Relaxed structures from a DFT study of Ge on B's site beside an adatom of H in free-standing monolayer h-BN

They can include metastable forms and reference structures, such as a clean host or a free molecule. Learned potentials proposed many of the starting structures, and made any amorphous part.

A slab (B80GeHN81, charge -1, net moment 1 μB), relaxed in HSE06:
163
Lattice="22.4557 0 0 -11.2278 19.4472 0 0 0 16" pbc="T T F"
N -2.495 10.083 6.335
N 0 10.082 6.327
N 2.496 10.083 6.346
B -3.743 10.804 6.34
B -1.247 10.802 6.312
B 1.248 10.802 6.317
N -3.743 12.245 6.328
N -1.248 12.244 6.285
N 1.248 12.244 6.289
N 3.744 12.245 6.337
B -2.496 12.966 6.308
B 0 12.965 6.284
B 2.497 12.966 6.312
N -2.496 14.406 6.323
N 0 14.406 6.29
N 2.496 14.406 6.323
B -1.248 15.127 6.318
B 1.249 15.127 6.318
B 9.979 0 6.443
B 12.477 0 6.44
N -3.742 7.922 6.429
N -1.247 7.922 6.433
N 1.248 7.922 6.441
N 11.228 7.924 6.447
N 13.724 7.924 6.436
N 16.219 7.922 6.429
B -4.988 8.642 6.406
B -2.493 8.64 6.396
B 0 8.64 6.398
B 2.494 8.64 6.41
B 4.989 8.642 6.428
B 7.484 8.645 6.445
B 12.476 8.647 6.446
B 14.972 8.644 6.425
N -4.99 10.084 6.368
N 4.991 10.084 6.386
N 7.486 10.086 6.434
N 14.97 10.086 6.419
B -6.238 10.806 6.396
B 3.743 10.804 6.353
B 6.238 10.806 6.411
N -6.238 12.246 6.411
N 6.239 12.246 6.421
B -4.992 12.968 6.382
B 4.992 12.968 6.389
N -4.991 14.406 6.417
N 4.991 14.406 6.417
B -3.745 15.128 6.388
B 3.746 15.128 6.387
N -3.743 16.567 6.434
N -1.248 16.567 6.353
N 1.248 16.567 6.351
N 3.743 16.567 6.428
B -2.497 17.287 6.411
B 0 17.287 6.368
B 2.498 17.287 6.407
N 0 18.727 6.408
B 7.482 -0.001 6.537
B 14.974 -0.001 6.531
N 9.979 1.441 6.47
N 12.477 1.441 6.468
B 8.728 2.159 6.516
B 11.228 2.16 6.469
B 13.728 2.159 6.511
N 8.732 3.601 6.518
N 11.228 3.601 6.474
N 13.725 3.601 6.508
B 9.979 4.321 6.485
B 12.477 4.321 6.479
B 14.976 4.319 6.537
N 7.484 5.762 6.513
N 9.98 5.762 6.47
N 12.476 5.762 6.461
N 14.972 5.761 6.491
N 17.468 5.76 6.544
B -3.739 6.48 6.519
B -1.246 6.479 6.544
B 3.74 6.48 6.539
B 6.233 6.479 6.51
B 8.731 6.482 6.476
B 11.228 6.483 6.456
B 13.726 6.482 6.459
B 16.223 6.479 6.486
N 3.743 7.923 6.45
N 6.237 7.922 6.454
N 8.733 7.924 6.453
B 9.98 8.647 6.454
N 9.981 10.087 6.473
N 12.475 10.087 6.467
B 8.734 10.811 6.474
B 11.228 10.812 6.504
B 13.722 10.811 6.465
N 8.735 12.249 6.523
N 13.722 12.249 6.517
B -7.486 12.97 6.495
B 7.487 12.97 6.501
B -6.24 15.129 6.525
B 6.24 15.129 6.523
B -4.993 17.287 6.541
B 4.994 17.287 6.534
N -2.495 18.727 6.455
N 2.495 18.727 6.45
N 7.483 1.44 6.566
N 14.973 1.44 6.56
B 16.227 2.157 6.649
N 6.237 3.601 6.631
N 16.219 3.601 6.616
B 7.48 4.319 6.553
B 17.474 4.315 6.642
N -2.496 5.765 6.588
N 0 5.765 6.614
N 2.497 5.766 6.602
N 4.989 5.76 6.568
B 1.246 6.479 6.552
N 11.228 12.248 6.581
B 9.983 12.977 6.616
B 12.474 12.977 6.613
N -7.483 14.404 6.563
N 7.484 14.404 6.564
N -6.234 16.564 6.6
N 6.235 16.565 6.594
N -4.986 18.726 6.593
N 4.987 18.726 6.585
B 6.229 2.157 6.658
B -2.492 4.323 6.737
B 2.492 4.323 6.747
B 4.982 4.315 6.66
N 9.981 14.408 6.745
N 12.475 14.407 6.745
B -8.73 15.127 6.72
B 8.73 15.127 6.718
B -6.236 19.444 6.742
B 6.236 19.444 6.734
N 4.991 1.44 6.779
N 17.464 1.44 6.772
N 3.743 3.601 6.779
N 18.713 3.601 6.768
B 0 4.322 6.784
B -7.482 17.284 6.782
B 7.483 17.285 6.775
B 3.73 2.152 6.907
B 18.726 2.152 6.899
N -1.255 3.62 6.858
N 1.255 3.62 6.862
B 11.228 15.144 6.883
N -8.718 16.549 6.86
N 8.719 16.549 6.855
N -7.463 18.722 6.864
N 7.463 18.723 6.856
N 2.506 1.443 7.15
N 19.949 1.444 7.145
N 11.228 16.556 7.148
B -1.237 2.186 7.152
B 1.237 2.186 7.155
B -9.942 17.269 7.204
B 9.942 17.269 7.201
B -8.701 19.423 7.196
B 8.701 19.424 7.19
N -0.001 1.57 7.421
N -9.826 18.64 7.536
N 9.826 18.64 7.532
Ge 11.226 19.388 8.54
H 11.225 18.199 9.716

A slab (B80GeHN81, charge -2), relaxed in r2SCAN+rVV10:
163
Lattice="22.4948 0 0 -11.2474 19.4811 0 0 0 16" pbc="T T F"
N -0.001 10.102 6.444
N 2.497 10.102 6.425
N 4.996 10.103 6.444
B 1.248 10.822 6.426
B 3.747 10.824 6.43
N -1.249 12.265 6.44
N 1.249 12.266 6.418
N 3.747 12.267 6.43
B 0 12.987 6.43
B 2.499 12.989 6.429
N 0.001 14.43 6.44
N 2.498 14.431 6.45
N -9.991 18.754 6.391
B 9.996 -0.002 6.532
N 7.495 1.442 6.549
N 4.993 5.772 6.532
N 7.494 5.772 6.533
B 3.74 6.488 6.514
B 6.239 6.49 6.515
B 8.742 6.493 6.538
N -1.252 7.938 6.532
N 1.246 7.938 6.482
N 3.746 7.938 6.466
N 6.245 7.937 6.485
N 8.745 7.938 6.524
B -2.499 8.654 6.532
B -0.003 8.654 6.484
B 2.495 8.655 6.454
B 4.994 8.657 6.463
B 7.494 8.66 6.499
B 9.995 8.663 6.544
N -4.998 10.1 6.532
N -2.499 10.101 6.487
N 7.496 10.104 6.492
N 9.996 10.104 6.544
B -6.248 10.825 6.54
B -3.749 10.822 6.5
B -1.251 10.821 6.455
B 6.247 10.827 6.469
B 8.747 10.832 6.527
N -6.246 12.264 6.528
N -3.747 12.264 6.482
N 6.245 12.268 6.478
N 8.745 12.27 6.549
B -4.999 12.989 6.505
B -2.5 12.987 6.46
B 4.999 12.992 6.464
B 7.498 12.998 6.53
N -4.994 14.427 6.505
N -2.496 14.428 6.462
N 4.996 14.432 6.495
B -6.251 15.157 6.534
B -3.75 15.152 6.488
B -1.25 15.152 6.459
B 1.251 15.153 6.458
B 3.751 15.156 6.493
N -6.241 16.59 6.537
N -3.744 16.592 6.5
N -1.247 16.594 6.478
N 1.25 16.595 6.489
N 3.747 16.596 6.541
B -5.005 17.316 6.529
B -2.502 17.315 6.499
B 0.001 17.316 6.497
B 2.503 17.318 6.537
N -4.994 18.756 6.55
N -2.497 18.758 6.518
N 0.002 18.759 6.528
B -3.757 19.477 6.54
B 12.5 -0.001 6.571
N 4.99 1.442 6.598
N 9.997 1.442 6.551
N 12.499 1.443 6.603
B 6.227 2.156 6.572
B 8.739 2.16 6.551
B 11.247 2.162 6.581
N 6.243 3.607 6.57
N 8.745 3.607 6.554
N 11.247 3.607 6.59
B 2.484 4.32 6.649
B 4.981 4.319 6.586
B 7.487 4.324 6.552
B 9.993 4.326 6.568
B 12.499 4.327 6.624
N -0.004 5.777 6.63
N 2.495 5.776 6.552
N 9.996 5.772 6.561
N 12.497 5.772 6.611
B -1.25 6.487 6.616
B 1.243 6.487 6.551
B 11.246 6.494 6.578
B 13.75 6.492 6.626
N -3.749 7.936 6.581
N 11.246 7.938 6.565
N 13.747 7.937 6.596
N 16.247 7.935 6.605
B -4.997 8.656 6.573
B 12.497 8.663 6.575
B 14.998 8.659 6.587
N 12.496 10.104 6.566
N 14.997 10.102 6.561
B 11.246 10.835 6.565
B 13.746 10.833 6.564
N 11.245 12.271 6.587
N 13.746 12.269 6.564
B -7.499 12.996 6.552
B 9.998 13.008 6.603
B 12.494 13.01 6.588
N -7.493 14.427 6.56
N 7.493 14.432 6.569
N 12.494 14.438 6.613
B -8.75 15.172 6.597
B 6.251 15.16 6.567
N -8.742 16.587 6.589
N 6.242 16.595 6.645
B -7.511 17.323 6.566
B 5.004 17.319 6.627
B -10.003 17.39 6.58
N -7.489 18.758 6.583
N 2.5 18.76 6.584
B -8.814 19.448 6.575
B -6.267 19.472 6.586
B 15.004 -0.002 6.664
N 15 1.442 6.709
B 3.71 2.144 6.688
B 13.755 2.161 6.662
N 3.742 3.607 6.655
N 13.748 3.607 6.67
B 15.005 4.324 6.709
N -2.5 5.773 6.687
N 14.998 5.771 6.67
N 17.499 5.769 6.705
B -3.744 6.487 6.658
B 16.253 6.488 6.661
N 9.994 14.436 6.673
B 8.748 15.169 6.665
B 11.246 15.196 6.703
N 4.997 18.759 6.696
N 2.482 1.439 6.797
B 16.264 2.157 6.799
N 1.248 3.621 6.767
N 16.249 3.606 6.783
B -2.489 4.321 6.827
B -0.003 4.322 6.775
B 17.511 4.317 6.796
N 8.735 16.589 6.782
N 11.242 16.611 6.807
B 7.503 17.322 6.788
B 6.261 19.476 6.835
N 17.501 1.441 6.895
N -1.253 3.62 6.904
N 18.75 3.604 6.892
N 7.486 18.756 6.914
B 18.78 2.145 7.01
B 1.234 2.164 7.039
B 9.99 17.33 7.049
N 20.002 1.44 7.226
B -1.212 2.18 7.255
B 8.754 19.442 7.26
N 0.038 1.598 7.529
N 9.883 18.651 7.535
Ge -11.208 19.462 8.638
H 21.351 0.666 9.609

A slab (B80GeHN81, charge -2), relaxed in HSE06:
163
Lattice="22.4557 0 0 -11.2278 19.4472 0 0 0 16" pbc="T T F"
H -10.696 19.14 6.874
B 6.237 6.484 7.345
N 3.74 7.927 7.319
N 6.236 7.924 7.32
N 8.731 7.923 7.347
B 2.491 8.646 7.322
B 4.988 8.645 7.31
B 7.484 8.644 7.326
N -0.004 10.086 7.34
N 2.491 10.086 7.306
N 4.987 10.085 7.298
N 7.483 10.084 7.32
B 1.243 10.806 7.319
B 3.739 10.806 7.3
B 6.234 10.804 7.309
B 8.73 10.803 7.345
N 1.243 12.247 7.319
N 3.738 12.246 7.305
N 6.233 12.244 7.318
B -0.004 12.967 7.339
B 2.491 12.967 7.319
B 4.986 12.966 7.322
N 2.491 14.407 7.34
B 7.489 0.004 7.433
B 9.981 0.002 7.416
B 12.475 0.002 7.437
N 7.485 1.444 7.425
N 9.981 1.443 7.419
B 6.239 2.166 7.433
B 8.734 2.164 7.414
B 11.229 2.162 7.433
N 6.237 3.605 7.409
N 8.733 3.603 7.4
N 11.228 3.602 7.428
B 4.99 4.326 7.409
B 7.486 4.324 7.388
B 9.981 4.323 7.404
N 2.494 5.771 7.388
N 4.989 5.765 7.362
N 7.484 5.764 7.362
N 9.98 5.763 7.388
N 12.475 5.762 7.435
B 1.243 6.487 7.401
B 3.741 6.488 7.352
B 8.732 6.483 7.364
B 11.228 6.482 7.402
N -3.745 7.923 7.448
N -1.252 7.926 7.408
N 1.244 7.927 7.353
N 11.227 7.922 7.388
N 13.722 7.922 7.429
B -2.499 8.644 7.412
B -0.004 8.646 7.365
B 9.979 8.643 7.364
B 12.474 8.641 7.404
B 14.97 8.641 7.433
B 17.464 8.642 7.438
N -4.992 10.083 7.414
N -2.499 10.085 7.383
N 9.978 10.083 7.362
N 12.473 10.082 7.4
N 14.969 10.082 7.42
B -3.746 10.804 7.395
B -1.251 10.806 7.357
B 11.225 10.802 7.388
B 13.721 10.801 7.414
B 16.216 10.801 7.417
N -6.239 12.242 7.418
N -3.746 12.245 7.389
N -1.251 12.246 7.351
N 8.729 12.244 7.361
N 11.224 12.243 7.407
N 13.72 12.243 7.425
B -4.993 12.964 7.408
B -2.498 12.966 7.373
B 7.48 12.963 7.351
B 9.976 12.963 7.408
B 12.471 12.961 7.431
B 14.969 12.959 7.433
N -4.993 14.406 7.416
N -2.498 14.407 7.38
N -0.004 14.407 7.352
N 4.985 14.406 7.352
N 7.477 14.402 7.386
B -6.239 15.123 7.439
B -3.745 15.126 7.404
B -1.25 15.127 7.373
B 1.244 15.128 7.357
B 3.738 15.128 7.364
B 6.231 15.127 7.399
N -6.239 16.567 7.446
N -3.745 16.568 7.416
N -1.25 16.568 7.389
N 1.244 16.568 7.383
N 3.738 16.568 7.407
B -4.989 17.288 7.439
B -2.496 17.288 7.408
B -0.002 17.288 7.395
B 2.492 17.288 7.411
N -9.934 18.7 7.373
N -2.494 18.729 7.418
N -0.001 18.729 7.413
N 2.493 18.729 7.447
B 2.531 0.022 7.471
B 5.003 0.007 7.476
B 14.969 0.001 7.503
N 4.989 1.446 7.467
N 12.476 1.442 7.453
N 14.972 1.441 7.533
B 3.741 2.17 7.509
B 13.725 2.161 7.492
N 3.742 3.608 7.465
N 13.724 3.602 7.491
B 2.494 4.334 7.46
B 12.477 4.322 7.45
B 14.972 4.32 7.523
N -2.498 5.765 7.528
N -0.004 5.77 7.474
N 14.97 5.761 7.491
N 17.466 5.76 7.534
B -3.745 6.483 7.503
B -1.252 6.486 7.469
B 13.723 6.481 7.451
B 16.219 6.48 7.493
N 16.217 7.921 7.454
N -7.485 14.4 7.453
N 9.974 14.402 7.462
N 12.47 14.403 7.465
B 8.721 15.12 7.458
B 11.219 15.122 7.507
B 13.723 15.111 7.474
N -8.731 16.554 7.48
N 6.228 16.565 7.472
B 12.474 17.244 7.469
B -7.483 17.285 7.461
B 4.984 17.288 7.468
N -7.474 18.731 7.481
N -4.986 18.729 7.454
N 4.986 18.728 7.527
B 17.461 -0.001 7.635
N 2.489 1.45 7.596
B 16.222 2.16 7.604
N 1.251 3.626 7.565
N 16.219 3.601 7.588
B -2.497 4.326 7.636
B -0.005 4.333 7.583
B 17.469 4.318 7.604
N 8.713 16.551 7.563
N 11.217 16.566 7.594
B 7.472 17.285 7.582
N 17.468 1.44 7.69
N -1.251 3.614 7.693
N 18.714 3.599 7.691
N 7.472 18.723 7.692
B 1.241 2.202 7.774
B 18.723 2.155 7.789
B 9.941 17.271 7.772
B -1.236 2.187 7.949
B 8.716 19.423 7.948
N 19.964 1.438 7.974
N 0.031 1.558 8.15
N 9.894 18.641 8.149
Ge -11.101 19.373 9.126

A slab (B80GeHN81, charge +2), relaxed in HSE06:
163
Lattice="22.4557 0 0 -11.2278 19.4472 0 0 0 16" pbc="T T F"
H -9.405 18.396 6.708
Ge 22.402 0.031 7.715
N -9.714 18.574 7.669
N 0.004 1.687 8.079
N 9.769 18.6 8.077
B 2.669 0.036 8.272
B 12.532 17.118 8.271
B 19.832 0.002 8.409
N 2.517 1.45 8.384
B 1.31 2.282 8.355
B 21.142 2.271 8.41
N 11.231 16.542 8.381
B 9.906 17.172 8.352
N 19.947 1.449 8.464
N -8.701 16.522 8.575
N -7.431 18.721 8.577
B 3.78 2.183 8.705
B 18.686 2.176 8.747
N -1.266 3.65 8.687
N 1.273 3.651 8.657
B 11.227 15.081 8.701
N 8.702 16.52 8.653
B -7.437 17.259 8.669
N 7.434 18.718 8.684
B 5.046 0.01 8.815
N 5.001 1.444 8.837
B -0.001 4.367 8.757
B 2.526 4.361 8.849
N 9.983 14.395 8.846
N 12.477 14.394 8.832
B 8.713 15.079 8.845
B 13.742 15.072 8.813
B 7.445 17.264 8.754
B 17.421 0.005 8.871
N 17.46 1.443 8.877
N 3.753 3.604 8.851
N 18.708 3.605 8.877
B 19.934 4.358 8.873
N -6.23 16.561 8.893
B 6.257 2.171 9.015
B 16.207 2.167 9.037
B 5.007 4.33 9.022
B 17.454 4.328 9.037
N -2.502 5.774 9.027
N 0.002 5.773 8.957
N 2.506 5.773 9.014
B 1.254 6.498 9.046
B 9.981 12.945 9.017
B 12.476 12.943 9.011
N -7.479 14.392 8.98
N 7.481 14.39 9.01
B -6.226 15.109 9.002
B 6.227 15.111 9.042
N 6.229 16.559 8.953
B -4.97 17.284 9.003
B 4.974 17.283 9.049
N -4.976 18.728 8.983
N 4.976 18.726 9.025
B 7.505 0.005 9.099
B 14.956 0.004 9.124
N 7.488 1.443 9.11
N 14.971 1.442 9.128
N 6.243 3.602 9.073
N 16.217 3.602 9.087
N 4.995 5.76 9.12
N 17.464 5.761 9.128
B -1.253 6.497 9.052
B 3.756 6.494 9.117
B 18.703 6.493 9.124
N 8.737 12.241 9.115
N 11.23 12.24 9.068
N 13.722 12.241 9.105
B 7.482 12.947 9.113
B 14.976 12.945 9.096
N -4.991 14.405 9.128
N -3.743 16.567 9.129
B 9.986 0.003 9.231
B 12.473 0.003 9.238
N 9.981 1.442 9.238
N 12.477 1.442 9.244
B 8.741 2.165 9.197
B 13.721 2.164 9.206
N 8.735 3.601 9.221
N 13.724 3.601 9.227
B 7.495 4.325 9.18
B 14.966 4.324 9.187
N 7.488 5.76 9.223
N 14.971 5.761 9.226
B 6.246 6.484 9.201
B 16.214 6.483 9.205
N -3.745 7.924 9.202
N -1.248 7.924 9.164
N 1.25 7.923 9.161
N 3.748 7.923 9.2
N 6.241 7.92 9.242
N 16.218 7.921 9.242
B -2.498 8.646 9.212
B 0.001 8.648 9.197
B 2.5 8.647 9.212
B 4.997 8.644 9.238
B 17.462 8.643 9.237
N 7.489 10.082 9.24
N 9.983 10.082 9.219
N 12.476 10.082 9.217
N 14.97 10.082 9.234
B 6.24 10.798 9.237
B 8.736 10.796 9.198
B 11.229 10.793 9.175
B 13.723 10.794 9.192
B 16.218 10.797 9.228
N -6.238 12.241 9.181
N -3.744 12.245 9.246
N 6.24 12.24 9.197
B -4.988 12.958 9.189
B 4.99 12.959 9.209
N -2.497 14.406 9.24
N 4.991 14.403 9.158
B -3.737 15.122 9.167
B 3.739 15.123 9.195
N -1.249 16.567 9.247
N 3.742 16.566 9.162
B -2.488 17.288 9.191
B 2.491 17.287 9.212
N -2.492 18.729 9.184
N 2.493 18.728 9.202
B 11.23 2.164 9.258
N 11.23 3.602 9.273
B 9.985 4.323 9.266
B 12.476 4.323 9.268
N 9.982 5.761 9.282
N 12.477 5.761 9.283
B 8.738 6.482 9.265
B 11.23 6.481 9.289
B 13.722 6.481 9.267
N 8.736 7.921 9.271
N 11.23 7.921 9.28
N 13.723 7.921 9.27
B 7.49 8.64 9.257
B 9.983 8.639 9.264
B 12.476 8.638 9.263
B 14.969 8.639 9.255
N -4.991 10.083 9.251
N -2.496 10.083 9.258
N 0.001 10.082 9.259
N 2.497 10.082 9.262
N 4.993 10.082 9.258
B -3.744 10.802 9.257
B -1.248 10.804 9.272
B 1.249 10.804 9.275
B 3.745 10.802 9.265
N -1.248 12.245 9.286
N 1.248 12.244 9.292
N 3.745 12.243 9.261
B -2.494 12.963 9.261
B 0 12.964 9.292
B 2.496 12.963 9.274
N -0.001 14.406 9.286
N 2.496 14.405 9.258
B -1.246 15.126 9.261
B 1.247 15.125 9.271
N 1.248 16.567 9.258
B 0.001 17.288 9.258
N 0 18.728 9.253

A slab (B80GeHN81, charge +1, net moment 1 μB), relaxed in HSE06:
163
Lattice="22.4557 0 0 -11.2278 19.4472 0 0 0 16" pbc="T T F"
N -2.495 10.083 6.338
N 0 10.083 6.33
N 2.496 10.083 6.344
B -3.743 10.805 6.345
B -1.247 10.803 6.319
B 1.247 10.803 6.321
N -3.743 12.245 6.336
N -1.248 12.245 6.3
N 1.248 12.245 6.301
N 3.744 12.245 6.338
B -2.497 12.965 6.315
B 0.001 12.966 6.295
B 2.497 12.964 6.316
N -2.496 14.406 6.322
N 0 14.406 6.295
N 2.496 14.406 6.319
B -1.247 15.126 6.311
B 1.247 15.126 6.309
N -1.248 16.567 6.329
N 1.248 16.567 6.326
B 0 17.289 6.335
B 9.981 0 6.389
B 12.474 0.001 6.383
N 9.98 1.441 6.413
N 12.476 1.441 6.407
B 11.228 2.162 6.412
B 13.726 2.16 6.444
N 11.228 3.602 6.425
N 13.724 3.601 6.45
B 9.981 4.321 6.44
B 12.475 4.321 6.433
N 9.98 5.762 6.44
N 12.476 5.762 6.434
B 8.732 6.482 6.447
B 11.228 6.483 6.435
B 13.724 6.481 6.436
N -3.743 7.923 6.406
N -1.248 7.923 6.405
N 1.248 7.923 6.41
N 3.744 7.923 6.419
N 6.238 7.922 6.431
N 8.733 7.923 6.439
N 11.228 7.923 6.44
N 13.723 7.923 6.429
N 16.218 7.922 6.416
B -4.99 8.642 6.395
B -2.496 8.643 6.38
B 0.001 8.644 6.379
B 2.497 8.642 6.388
B 4.99 8.643 6.408
B 7.486 8.644 6.43
B 9.981 8.642 6.446
B 12.474 8.643 6.441
B 14.971 8.644 6.418
N -4.991 10.083 6.37
N 4.991 10.083 6.38
N 7.486 10.084 6.427
N 14.97 10.084 6.418
B -6.239 10.803 6.395
B 3.744 10.805 6.351
B 6.239 10.802 6.403
N -6.238 12.244 6.407
N 6.238 12.243 6.41
B -4.99 12.964 6.377
B 4.99 12.964 6.377
N -4.991 14.405 6.399
N 4.991 14.405 6.395
B -3.743 15.127 6.369
B 3.744 15.127 6.364
N -3.743 16.567 6.397
N 3.743 16.567 6.388
B -2.496 17.287 6.373
B 2.496 17.287 6.365
N -2.494 18.728 6.403
N 0 18.728 6.36
N 2.495 18.728 6.393
B 7.488 0.002 6.474
B 14.969 0.002 6.459
N 7.483 1.441 6.499
N 14.973 1.441 6.483
B 8.73 2.161 6.456
N 8.732 3.601 6.462
N 16.219 3.601 6.542
B 7.485 4.322 6.495
B 14.972 4.322 6.479
N -2.498 5.767 6.527
N 2.498 5.767 6.539
N 4.99 5.76 6.511
N 7.485 5.761 6.469
N 14.971 5.761 6.454
N 17.466 5.76 6.493
B -3.744 6.485 6.473
B -1.247 6.484 6.493
B 1.248 6.484 6.498
B 3.745 6.485 6.487
B 6.238 6.48 6.468
B 16.218 6.481 6.451
N 9.981 10.084 6.466
N 12.475 10.084 6.463
B 8.733 10.804 6.462
B 11.228 10.806 6.492
B 13.723 10.804 6.457
N 8.735 12.245 6.501
N 13.722 12.245 6.499
B -7.484 12.963 6.474
B 7.485 12.963 6.475
N -7.483 14.4 6.526
N 7.483 14.4 6.522
B -6.238 15.124 6.487
B 6.238 15.123 6.48
N -6.234 16.564 6.547
N 6.235 16.564 6.535
B -4.987 17.286 6.487
B 4.988 17.287 6.474
N -4.985 18.727 6.527
N 4.985 18.728 6.511
B 17.454 0 6.648
B 6.236 2.16 6.583
B 16.22 2.161 6.565
N 6.238 3.601 6.561
B 4.988 4.319 6.589
B 17.468 4.319 6.571
N 0 5.767 6.555
N 11.228 12.244 6.555
B 9.983 12.965 6.579
B 12.473 12.966 6.579
B 5.002 0 6.665
N 4.99 1.442 6.699
N 17.466 1.442 6.681
N 3.744 3.601 6.704
N 18.712 3.601 6.689
B -2.502 4.333 6.663
B 0.001 4.336 6.721
B 2.503 4.332 6.674
N 9.981 14.404 6.692
N 12.475 14.404 6.695
B -8.725 15.113 6.663
B 8.725 15.113 6.657
B -7.474 17.281 6.713
B 7.475 17.281 6.699
B 3.742 2.161 6.828
B 18.715 2.161 6.812
N -1.258 3.627 6.795
N 1.258 3.627 6.801
B 11.228 15.127 6.819
N -8.716 16.544 6.788
N 8.717 16.544 6.778
N -7.459 18.723 6.79
N 7.459 18.724 6.774
N 2.504 1.446 7.083
N 19.951 1.446 7.071
B -1.262 2.221 7.11
B 1.261 2.221 7.116
N 11.228 16.555 7.07
B -9.937 17.243 7.101
B 9.937 17.243 7.093
B -8.673 19.43 7.107
B 8.673 19.431 7.092
N -0.001 1.636 7.444
N -9.813 18.629 7.431
N 9.812 18.629 7.419
Ge 11.225 19.444 8.183
H 11.217 19.428 9.705

A slab (B80GeHN81), relaxed in HSE06:
163
Lattice="22.4557 0 0 -11.2278 19.4472 0 0 0 16" pbc="T T F"
H -10.706 19.149 6.871
N -9.935 18.701 7.347
B 7.489 0.004 7.417
B 9.981 0.003 7.41
B 12.475 0.002 7.449
N 7.485 1.444 7.421
N 9.981 1.443 7.421
B 6.238 2.166 7.438
B 8.734 2.164 7.418
B 11.23 2.162 7.444
N 6.237 3.605 7.431
N 8.733 3.604 7.416
N 11.229 3.603 7.445
B 4.989 4.327 7.444
B 7.485 4.325 7.415
B 9.981 4.323 7.424
N 2.494 5.772 7.445
N 4.989 5.766 7.412
N 7.484 5.764 7.401
N 9.98 5.763 7.416
B 3.741 6.488 7.411
B 6.236 6.485 7.395
B 8.732 6.484 7.4
B 11.228 6.482 7.428
N 1.244 7.928 7.415
N 3.74 7.928 7.384
N 6.236 7.925 7.377
N 8.731 7.924 7.388
N 11.227 7.923 7.413
N 13.722 7.922 7.445
B -2.499 8.645 7.448
B -0.005 8.646 7.418
B 2.491 8.647 7.385
B 4.988 8.646 7.372
B 7.483 8.644 7.377
B 9.979 8.643 7.396
B 12.475 8.642 7.421
B 14.97 8.641 7.446
N -4.993 10.083 7.42
N -2.499 10.085 7.406
N -0.004 10.087 7.384
N 2.491 10.087 7.364
N 4.987 10.086 7.36
N 7.482 10.084 7.37
N 9.978 10.083 7.392
N 12.473 10.082 7.41
N 14.969 10.082 7.421
B -3.746 10.804 7.401
B -1.252 10.806 7.383
B 1.243 10.806 7.366
B 3.739 10.806 7.358
B 6.234 10.804 7.365
B 8.73 10.804 7.384
B 11.225 10.802 7.405
B 13.721 10.802 7.414
B 16.216 10.801 7.412
N -6.24 12.243 7.4
N -3.746 12.246 7.38
N -1.252 12.247 7.363
N 1.243 12.247 7.355
N 3.738 12.246 7.357
N 6.232 12.244 7.37
N 8.729 12.244 7.396
N 11.224 12.243 7.417
N 13.72 12.243 7.414
B -4.993 12.964 7.388
B -2.499 12.966 7.367
B -0.004 12.967 7.357
B 2.491 12.967 7.359
B 4.985 12.966 7.372
B 7.479 12.963 7.393
B 9.976 12.963 7.428
B 12.471 12.962 7.426
B 14.969 12.96 7.413
N -7.486 14.401 7.424
N -4.993 14.406 7.386
N -2.499 14.407 7.363
N -0.004 14.408 7.359
N 2.49 14.407 7.372
N 4.984 14.406 7.397
N 7.476 14.401 7.424
B -6.24 15.124 7.406
B -3.745 15.127 7.377
B -1.251 15.128 7.364
B 1.244 15.128 7.374
B 3.738 15.128 7.402
B 6.23 15.127 7.441
N -8.732 16.555 7.449
N -6.24 16.568 7.41
N -3.745 16.568 7.386
N -1.25 16.569 7.375
N 1.244 16.568 7.394
N 3.737 16.568 7.441
B 12.473 17.246 7.447
B -7.484 17.286 7.429
B -4.99 17.289 7.408
B -2.496 17.289 7.386
B -0.002 17.289 7.393
B 2.492 17.289 7.434
N -4.987 18.73 7.429
N -2.495 18.73 7.4
N -0.001 18.729 7.412
B 2.529 0.023 7.453
B 5.001 0.007 7.458
B 14.969 0.001 7.533
N 4.988 1.446 7.465
N 12.476 1.442 7.468
B 3.74 2.17 7.519
B 13.726 2.161 7.516
N 3.742 3.608 7.495
N 13.724 3.602 7.517
B 2.494 4.335 7.503
B 12.477 4.322 7.473
N -0.004 5.771 7.532
N 12.476 5.762 7.458
N 14.971 5.761 7.519
B -3.745 6.483 7.545
B -1.252 6.487 7.524
B 1.243 6.488 7.461
B 13.724 6.481 7.473
B 16.219 6.48 7.522
N -3.745 7.923 7.481
N -1.252 7.927 7.458
N 16.217 7.921 7.474
B 17.464 8.642 7.458
N 9.974 14.402 7.477
N 12.47 14.404 7.452
B 8.721 15.12 7.483
B 11.219 15.123 7.505
B 13.722 15.112 7.45
N 6.228 16.565 7.512
B 4.984 17.288 7.506
N -7.475 18.732 7.455
N 2.493 18.729 7.468
N 2.488 1.449 7.598
N 14.972 1.441 7.565
B 16.223 2.16 7.641
N 1.251 3.626 7.603
N 16.219 3.601 7.625
B -0.005 4.334 7.633
B 14.973 4.32 7.554
B 17.469 4.318 7.646
N -2.498 5.765 7.579
N 17.466 5.76 7.573
N 8.713 16.55 7.585
N 11.217 16.567 7.585
B 7.472 17.285 7.615
N 4.986 18.728 7.564
B 17.461 -0.001 7.674
N 17.468 1.44 7.731
N -1.251 3.614 7.741
N 18.714 3.599 7.737
B -2.497 4.326 7.685
N 7.472 18.723 7.728
B 1.241 2.2 7.794
B 18.723 2.154 7.831
B 9.942 17.271 7.781
N 19.965 1.437 8.01
B -1.235 2.185 7.984
B 8.718 19.422 7.977
N 0.034 1.553 8.171
N 9.899 18.639 8.163
Ge -11.086 19.36 9.129
